Relaxed surfaces of Te5Ca7Sb4Cd4 (P-3m1)

Miller indices refer to the conventional cell with roughly a = 4.6 Å, c = 33.7 Å. A slab's termination, or an adsorbate's site, needn't be the most stable one. Unless it was free, the lattice is the bulk crystal's, which may come from another functional.

A (01-15) slab (42 Ca, 24 Cd, 24 Sb and 30 Te atoms), relaxed in r2SCAN+rVV10:
120
Lattice="9.1383 0 0 -2.2846 39.0184 0 0 0 25.2517" pbc="T T F"
Sb 6.875 26.332 8.102
Cd -0.001 24.689 8.223
Cd 4.576 24.76 8.227
Sb 2.268 26.311 8.17
Ca -0.007 14.837 8.252
Ca 0.007 28.505 8.813
Ca 4.565 28.492 8.805
Sb 2.293 9.113 8.92
Sb 6.842 9.117 8.902
Sb 0.006 21.96 8.912
Sb 4.566 22.041 8.898
Te 2.288 30.683 8.908
Te 6.852 30.677 8.923
Cd -0.005 7.524 8.972
Cd 4.571 7.508 8.996
Te 4.573 17.624 8.963
Te 0.001 17.67 9.011
Ca 2.374 19.787 9.15
Ca 6.769 19.789 9.203
Ca -0.001 32.836 9.268
Ca 4.572 32.837 9.268
Te 2.285 35.038 9.259
Te 6.855 35.04 9.256
Te -0.001 0.403 9.542
Te 4.569 0.404 9.541
Ca 4.568 11.351 9.534
Sb 0.002 4.797 9.641
Te 2.253 13.479 9.635
Te 6.88 13.481 9.64
Ca 0.001 37.212 9.557
Ca 4.568 37.212 9.557
Sb 4.565 4.786 9.671
Ca -0.004 11.217 9.683
Ca 2.283 2.557 9.824
Ca 6.854 2.558 9.823
Cd 6.869 23.378 9.845
Cd 2.272 23.363 9.911
Cd 2.278 6.168 10.652
Cd 6.858 6.15 10.652
Ca 2.397 16.54 10.943
Ca 6.743 16.545 10.964
Cd 2.284 26.537 11.032
Cd 6.858 26.598 10.964
Cd 2.297 9.396 11.785
Cd 6.837 9.389 11.769
Sb 0.007 28.088 11.895
Sb 4.565 28.087 11.887
Ca 2.287 30.338 12.132
Ca 6.853 30.331 12.142
Te 6.851 19.503 12.329
Te 2.289 19.56 12.268
Ca -0.036 21.803 12.336
Ca 4.607 21.818 12.345
Te -0.001 32.568 12.347
Te 4.572 32.569 12.347
Sb 6.861 24.127 12.545
Ca 2.285 34.791 12.48
Ca 6.854 34.793 12.478
Sb 4.572 10.959 12.614
Sb 2.281 24.047 12.638
Te 0 37.012 12.626
Te 4.569 37.012 12.626
Sb -0.007 10.878 12.707
Ca -0.001 0.213 12.774
Ca 4.569 0.214 12.772
Te 2.282 2.436 12.905
Te 6.855 2.437 12.905
Ca 2.246 13.187 12.906
Ca 6.89 13.202 12.915
Te 0.003 15.503 12.922
Te 4.565 15.445 12.983
Ca 0.001 4.674 13.11
Ca 4.566 4.668 13.12
Sb 2.289 6.919 13.365
Sb 6.847 6.917 13.356
Cd 0.016 25.616 13.483
Cd 4.557 25.609 13.467
Cd 4.57 8.469 14.22
Cd -0.004 8.407 14.288
Ca 0.111 18.46 14.288
Ca 4.457 18.466 14.309
Cd 4.576 28.838 14.6
Cd -0.004 28.855 14.6
Cd 4.582 11.643 15.34
Cd -0.015 11.627 15.406
Ca -0.001 32.448 15.428
Ca 4.571 32.448 15.427
Te -0.026 21.525 15.611
Te 4.601 21.526 15.617
Ca 6.857 23.789 15.569
Sb 2.288 30.219 15.58
Sb 6.852 30.208 15.61
Ca 2.285 23.654 15.717
Te 2.285 34.602 15.711
Te 6.854 34.602 15.709
Ca 0.001 36.812 15.695
Ca 4.568 36.812 15.695
Ca 2.282 2.168 15.983
Ca 6.855 2.17 15.983
Ca 0.085 15.216 16.049
Te 2.285 38.986 15.993
Te 6.853 38.984 15.996
Ca 4.48 15.219 16.102
Te 6.853 17.335 16.24
Te 0.002 4.328 16.329
Te 4.565 4.322 16.343
Sb 6.848 13.046 16.339
Te 2.281 17.382 16.289
Sb 0.012 25.888 16.35
Sb 4.561 25.893 16.332
Cd 2.283 27.498 16.256
Cd 6.858 27.482 16.28
Ca 2.288 6.514 16.447
Ca 6.847 6.5 16.439
Sb 2.288 12.964 16.354
Cd 2.278 10.246 17.025
Cd 6.855 10.316 17.029
Ca 6.86 20.169 17
Sb -0.021 8.673 17.15
Sb 4.585 8.695 17.081

A (01-15) slab (21 Ca, 12 Cd, 12 Sb and 15 Te atoms), relaxed in r2SCAN+rVV10 with the first 22 atoms held:
60
Lattice="4.5691 0 0 -2.2846 39.0184 0 0 0 25.0284" pbc="T T F"
Cd 2.285 6.474 10.697
Ca 2.285 16.499 10.921
Cd 2.285 26.525 11.144
Sb 0 28.11 11.741
Cd 2.285 9.459 12.002
Ca 2.285 30.346 11.957
Te 2.285 19.45 12.246
Te 0 32.564 12.182
Ca 0 21.733 12.433
Ca 2.285 34.788 12.404
Sb 0 11.045 12.599
Te 0 37.012 12.626
Sb 2.285 23.96 12.653
Ca 0 0.218 12.848
Ca 2.285 13.273 12.819
Te 0 15.556 13.006
Te 2.285 2.441 13.07
Ca 0 4.66 13.295
Cd 0 25.546 13.25
Sb 2.285 6.895 13.51
Cd 0 8.481 14.108
Ca 0 18.506 14.331
Ca 0 14.848 7.961
Cd 0 24.69 8.179
Sb 2.285 26.249 8.219
Ca 0 28.48 8.683
Te 2.285 30.702 8.731
Te 0 17.586 8.85
Cd 0 7.463 8.884
Sb 0 21.979 8.868
Sb 2.285 9.078 8.991
Ca 0 32.866 9.125
Ca 2.285 19.904 9.214
Te 2.285 35.114 9.18
Te 2.285 13.437 9.335
Te 0 0.498 9.627
Ca 0 11.083 9.57
Ca 0 37.265 9.566
Sb 0 4.888 9.865
Cd 2.285 23.377 9.918
Ca 2.285 2.631 9.969
Cd 0 28.735 14.501
Ca 0 32.38 15.286
Cd 0 11.674 15.381
Sb 2.285 30.193 15.399
Te 0 21.44 15.478
Te 2.285 34.572 15.618
Ca 2.285 23.436 15.735
Ca 0 36.752 15.693
Ca 2.285 2.14 16.139
Sb 0 25.89 16.117
Te 2.285 38.963 16.062
Sb 2.285 13.067 16.216
Ca 0 15.361 16.204
Te 2.285 17.358 16.183
Cd 2.285 27.466 16.168
Te 0 4.354 16.488
Ca 2.285 6.562 16.607
Sb 0 8.781 17.001
Cd 2.285 10.375 17.013

A (0001) slab (7 Ca, 4 Cd, 4 Sb and 5 Te atoms), relaxed in r2SCAN+rVV10 with the first 14 atoms held:
20
Lattice="4.5691 0 0 -2.2846 3.957 0 0 0 46.7384" pbc="T T F"
Te 0 2.638 12.189
Ca 2.285 1.319 13.993
Te 0 0 15.797
Ca 0 2.638 17.602
Te 2.285 1.319 19.406
Ca 0 0 21.204
Sb 0 2.638 23.021
Cd 2.285 1.319 24.085
Cd 0 2.638 25.996
Sb 2.285 1.319 27.06
Ca 0 0 28.868
Te 0 2.638 30.741
Ca 0 0 32.612
Te 2.285 1.319 34.483
Cd 0 2.638 7.792
Sb 2.285 1.319 8.465
Ca 0 0 10.392
Ca 0 0 36.354
Sb 0 2.638 38.272
Cd 2.285 1.319 38.945

A (01-13) slab (42 Ca, 24 Cd, 24 Sb and 30 Te atoms), relaxed in r2SCAN+rVV10:
120
Lattice="9.1383 0 0 -2.2846 35.6638 0 0 0 26.2158" pbc="T T F"
Te 4.572 34.633 7.529
Te 0 18.641 7.853
Te 4.569 18.64 7.853
Ca 2.284 20.715 8.282
Ca 6.854 20.715 8.282
Cd 0 25.728 8.254
Cd 4.568 25.718 8.259
Ca 4.836 0.984 8.383
Ca 8.871 0.985 8.406
Sb -0.001 22.94 8.497
Sb 4.57 22.933 8.511
Sb 2.29 27.31 8.456
Sb 6.848 27.308 8.469
Te 2.288 2.869 8.651
Te 6.847 3.21 8.819
Ca 0.076 5.115 9.411
Cd 6.869 10.029 9.464
Cd 2.272 10.069 9.46
Ca 0.004 29.295 9.514
Ca 4.564 29.334 9.504
Ca 4.495 5.081 9.559
Ca 2.284 17.427 9.578
Ca 6.854 17.427 9.578
Sb 6.845 7.245 9.689
Sb 2.294 7.29 9.718
Sb -0.008 11.633 9.69
Sb 4.578 11.604 9.725
Cd 2.282 24.134 9.671
Cd 6.856 24.141 9.672
Te 2.25 31.401 10.088
Te 6.887 31.394 10.063
Ca 4.576 33.521 10.419
Ca 2.285 13.561 10.817
Ca 6.854 13.565 10.822
Cd -0.019 8.414 10.931
Cd 4.59 8.49 10.927
Ca -0.012 33.376 10.873
Te 0.001 15.777 11.192
Te 4.569 15.775 11.188
Cd 2.283 27.044 11.315
Cd 6.855 27.044 11.327
Te -2.251 35.64 11.3
Te 2.247 35.635 11.287
Te 2.285 19.963 11.432
Te 6.853 19.962 11.431
Ca 2.293 2.145 11.814
Ca 0 22.163 11.811
Ca 4.569 22.168 11.816
Ca 6.839 2.169 11.875
Te 0.015 4.315 12.376
Te 4.553 4.266 12.543
Sb 2.278 24.331 12.481
Sb 6.86 24.328 12.484
Sb 0.004 28.354 12.491
Sb 4.565 28.359 12.477
Cd 0.001 11.314 12.565
Cd 4.569 11.329 12.601
Ca 2.302 6.469 13.081
Ca 6.835 6.458 13.053
Ca 0 18.49 13.108
Ca 4.569 18.49 13.108
Ca 6.836 30.512 13.135
Ca 2.303 30.523 13.162
Cd 4.569 25.652 13.615
Sb -0.004 8.627 13.725
Sb 4.573 8.622 13.739
Sb 2.278 12.653 13.732
Sb 6.861 12.65 13.735
Cd -0.001 25.667 13.651
Te 4.586 32.715 13.673
Te -0.015 32.665 13.84
Ca 2.299 34.812 14.341
Ca 0 14.818 14.405
Ca 4.569 14.813 14.4
Ca 6.845 34.836 14.402
Te 2.285 17.019 14.784
Te 6.853 17.018 14.784
Te 2.251 1.341 14.916
Te 6.891 1.346 14.929
Cd 2.283 9.937 14.889
Cd 6.855 9.937 14.901
Te -0.001 21.204 15.024
Te 4.57 21.206 15.028
Ca 0.012 3.605 15.343
Cd 4.549 28.491 15.289
Cd 0.019 28.567 15.284
Ca 2.284 23.416 15.394
Ca 6.853 23.419 15.399
Ca 4.562 3.46 15.797
Te 6.888 5.58 16.128
Te 2.251 5.587 16.153
Cd 2.282 12.84 16.544
Cd 6.856 12.847 16.545
Sb 0.008 25.348 16.526
Sb 4.561 25.377 16.491
Sb 2.293 29.736 16.527
Sb 6.844 29.691 16.498
Ca 2.284 19.554 16.638
Ca 6.854 19.553 16.638
Ca 4.574 7.647 16.712
Ca -0.004 7.686 16.702
Ca 4.643 31.9 16.656
Cd 6.866 26.912 16.755
Cd 2.27 26.952 16.752
Ca -0.076 31.866 16.805
Te 2.291 33.771 17.396
Te 6.85 34.112 17.565
Sb 2.29 9.673 17.747
Sb 0.001 14.041 17.719
Sb 4.568 14.048 17.704
Ca 2.552 0.332 17.81
Ca 6.587 0.333 17.833
Sb 6.849 9.671 17.76
Ca 2.284 16.266 17.933
Ca 6.854 16.266 17.934
Cd 0 11.253 17.962
Cd 4.57 11.263 17.957
Te 0 18.34 18.363
Te 4.569 18.341 18.363
Te 4.566 2.348 18.687

A (01-18) slab (28 Ca, 16 Cd, 16 Sb and 20 Te atoms), relaxed in r2SCAN+rVV10 with the first 36 atoms held:
80
Lattice="4.5691 0 0 0 46.1854 0 0 0 25.8832" pbc="T T F"
Ca 2.285 6.649 10.677
Te 0 4.435 10.949
Te 0 19.922 10.862
Ca 2.285 2.218 11.225
Cd 2.285 13.755 11.233
Ca 2.285 17.654 11.186
Te 0 0 11.501
Sb 0 15.434 11.465
Ca 0 23.093 11.501
Sb 0 30.752 11.537
Ca 2.285 28.531 11.816
Cd 2.285 32.431 11.768
Ca 2.285 43.967 11.777
Te 0 26.263 12.139
Te 0 41.75 12.053
Ca 2.285 39.536 12.325
Cd 2.285 35.631 12.379
Sb 0 37.309 12.611
Sb 2.285 11.589 13.273
Cd 0 13.267 13.504
Ca 0 9.361 13.558
Te 2.285 22.634 13.744
Te 2.285 7.148 13.83
Ca 0 4.93 14.106
Cd 0 16.467 14.115
Ca 0 20.367 14.067
Sb 2.285 18.146 14.346
Te 2.285 2.712 14.382
Ca 2.285 25.805 14.382
Sb 2.285 33.464 14.418
Cd 0 35.143 14.65
Ca 0 0.494 14.659
Ca 0 31.243 14.697
Te 2.285 44.462 14.935
Te 2.285 28.975 15.021
Ca 0 42.249 15.207
Sb 2.285 6.065 7.331
Ca 0 3.926 7.873
Cd 0 7.399 7.943
Te 2.285 1.699 8.047
Te 2.285 17.468 8.052
Ca 0 15.391 8.342
Sb 2.285 12.939 8.416
Sb 2.285 27.942 8.44
Ca 0 45.761 8.457
Te 2.285 43.5 8.579
Cd 0 11.378 8.661
Ca 2.285 20.459 8.868
Ca 0 25.84 9.009
Ca 0 41.372 8.997
Cd 0 29.25 9.126
Te 2.285 39.093 9.127
Te 2.285 23.511 9.244
Ca 0 36.975 9.537
Sb 2.285 34.635 9.573
Cd 0 33.078 9.839
Sb 0 9 10.294
Cd 2.285 10.635 10.604
Cd 0 38.262 15.279
Sb 2.285 39.897 15.59
Cd 2.285 15.82 16.044
Ca 2.285 11.922 16.347
Sb 0 14.263 16.31
Te 0 25.387 16.639
Te 0 9.804 16.756
Cd 2.285 19.648 16.757
Ca 2.285 7.526 16.886
Ca 2.285 23.058 16.874
Ca 0 28.439 17.016
Cd 2.285 37.52 17.222
Te 0 5.398 17.304
Ca 2.285 3.136 17.427
Sb 0 20.956 17.443
Ca 2.285 33.507 17.541
Sb 0 35.959 17.468
Te 0 1.013 17.836
Te 0 31.429 17.831
Cd 2.285 41.498 17.94
Ca 2.285 44.971 18.01
Sb 0 42.832 18.552
